Relaxed surfaces of Se5Bi2In2 (P-3m1)

Miller indices refer to the conventional cell with roughly a = 4.1 Å, c = 18.0 Å. A slab's termination, or an adsorbate's site, needn't be the most stable one. Unless it was free, the lattice is the bulk crystal's, which may come from another functional.

A (0001) slab (2 Bi, 2 In and 5 Se atoms), relaxed in r2SCAN+rVV10 with the first 3 atoms held:
9
Lattice="4.0914 0 0 -2.0457 3.5433 0 0 0 29.7361" pbc="T T F"
Bi 0 2.362 12.721
Se 2.046 1.181 14.298
Se 0 2.362 17.267
Se 0 2.362 7.233
Bi 2.046 1.181 8.81
Se 0 0 10.767
In 0 0 18.495
In 0 0 21.281
Se 2.046 1.181 22.509

A (01-14) slab (8 Bi, 8 In and 20 Se atoms), relaxed in r2SCAN+rVV10:
36
Lattice="4.0914 0 0 0 23.1028 0 0 0 27.9342" pbc="T T F"
Se 0 10.06 7.276
In 2.046 10.339 8.736
Se 2.046 2.15 9.615
Se 2.046 21.019 9.601
Bi 0 0.03 9.671
Bi 0 18.336 9.754
Se 2.046 16.569 9.859
Se 2.046 12.712 10.014
In 2.046 8.684 11.054
In 0 12.514 11.666
Bi 2.046 2.464 12.295
Se 0 0.021 12.39
Se 0 4.357 12.449
Se 0 18.802 12.488
Bi 2.046 20.764 12.453
Se 0 8.005 12.636
Se 0 14.991 12.649
In 0 10.514 13.626
In 2.046 14.763 14.308
Se 2.046 10.285 15.285
Se 2.046 17.272 15.298
Se 2.046 6.475 15.446
Se 2.046 2.153 15.544
Bi 0 4.513 15.481
Se 2.046 20.919 15.486
Bi 0 22.812 15.64
In 2.046 12.763 16.268
In 0 16.592 16.88
Se 0 12.565 17.921
Se 0 8.708 18.075
Bi 2.046 6.941 18.18
Se 0 0.024 18.319
Bi 2.046 2.144 18.263
Se 0 4.258 18.333
In 0 14.937 19.198
Se 2.046 15.217 20.658

A (01-13) slab (8 Bi, 8 In and 20 Se atoms), relaxed in r2SCAN+rVV10 with the first 13 atoms held:
36
Lattice="4.0914 0 0 -2.0457 21.1153 0 0 0 28.3233" pbc="T T F"
Se 0 7.997 11.909
In 0 12.653 11.93
In 0 10.246 13.332
Se 0 14.902 13.353
Se 0 18.656 13.9
Bi 2.046 20.614 14.126
Se 2.046 1.784 14.162
Bi 0 4.069 14.197
Se 2.046 6.027 14.423
Se 2.046 9.781 14.97
In 2.046 14.437 14.991
In 2.046 12.03 16.394
Se 2.046 16.686 16.415
Se 0 11.07 7.106
Se 0 14.9 7.783
Bi 2.046 16.662 7.94
Se 0 19.269 8.025
Bi 0 0.204 8.204
Se 2.046 2.354 8.255
In 2.046 11.128 8.598
Se 2.046 13.17 10.345
In 2.046 9.016 10.508
Se 2.046 16.822 10.733
Se 0 0.038 10.93
Bi 2.046 2.441 10.928
Bi 0 18.763 10.923
Se 0 4.337 11.261
Se 2.046 20.587 16.821
Bi 2.046 1.585 16.913
Se 0 3.631 17.098
Bi 2.046 6.184 17.208
Se 0 7.944 17.373
In 0 15.687 17.83
Se 0 11.536 17.991
In 0 13.573 19.741
Se 2.046 13.559 21.228

A (01-12) slab (8 Bi, 8 In and 20 Se atoms), relaxed in r2SCAN+rVV10:
36
Lattice="4.0914 0 0 0 19.5725 0 0 0 28.4676" pbc="T T F"
Se 0 11.368 7.054
Se 0 15.225 8.261
In 2.046 11.173 8.532
Bi 2.046 16.955 8.64
Se 0 0.032 9.175
Bi 2.046 2.036 9.803
In 2.046 8.88 10.22
Se 0 4.105 10.314
Se 2.046 12.992 10.521
Se 2.046 16.699 11.403
Se 0 7.73 11.5
Bi 0 18.608 11.873
In 0 12.289 12.024
Se 2.046 1.324 12.431
Bi 0 3.709 12.991
In 0 9.774 13.255
Se 2.046 5.485 13.666
Se 0 14.369 13.693
Se 2.046 9.052 14.775
Se 0 17.936 14.802
In 2.046 13.647 15.212
Bi 2.046 0.14 15.476
Se 0 2.524 16.036
In 2.046 11.132 16.443
Bi 2.046 4.813 16.594
Se 2.046 15.691 16.967
Se 0 6.722 17.064
Se 0 10.429 17.946
In 0 14.541 18.248
Se 2.046 19.316 18.154
Bi 0 1.812 18.664
Se 2.046 3.817 19.293
Bi 0 6.466 19.827
In 0 12.248 19.935
Se 2.046 8.196 20.207
Se 2.046 12.053 21.413
